Relaxed crystal structures

MgCrV(PO4)2F2 (P-1), relaxed in r2SCAN+U:
{"group": "P-1", "cell": {"a": 5.087, "b": 5.384, "c": 7.277, "alpha": 110.87, "beta": 108.65, "gamma": 91.8}, "sites": [["Mg", "1a", 0, 0, 0], ["Cr", "1c", 0, 0.5, 0], ["V", "1f", 0.5, 0, 0.5], ["P", "2i", 0.3834, 0.6038, 0.7453], ["O", "2i", 0.1791, 0.6812, 0.8688], ["O", "2i", 0.3095, 0.3103, 0.0897], ["O", "2i", 0.3231, 0.3014, 0.6261], ["O", "2i", 0.3466, 0.769, 0.6112], ["F", "2i", 0.1443, 0.8538, 0.2311]]}

GaCrTeO6 (P42nm), relaxed in r2SCAN+U:
{"group": "P4_2nm", "cell": {"a": 4.556, "c": 9.022}, "sites": [["Ga", "2a", 0, 0, 0], ["Cr", "2a", 0, 0, 0.331], ["Te", "2a", 0, 0, 0.6658], ["O", "4c", 0.1925, 0.1925, 0.829], ["O", "4c", 0.1932, 0.1932, 0.5026], ["O", "4c", 0.1992, 0.1992, 0.1644]]}

Li3Cr2(PO4)2F2 (P-1), relaxed in r2SCAN+U:
{"group": "P-1", "cell": {"a": 5.2, "b": 5.206, "c": 7.439, "alpha": 105.88, "beta": 107.12, "gamma": 97.45}, "sites": [["Li", "1a", 0, 0, 0], ["Li", "2i", 0.4156, 0.2604, 0.3518], ["Cr", "1c", 0, 0.5, 0], ["Cr", "1g", 0, 0.5, 0.5], ["P", "2i", 0.3644, 0.1752, 0.7386], ["O", "2i", 0.2046, 0.2467, 0.8823], ["O", "2i", 0.2532, 0.879, 0.598], ["O", "2i", 0.3287, 0.8097, 0.1459], ["O", "2i", 0.3502, 0.3733, 0.6153], ["F", "2i", 0.0879, 0.3327, 0.2044]]}
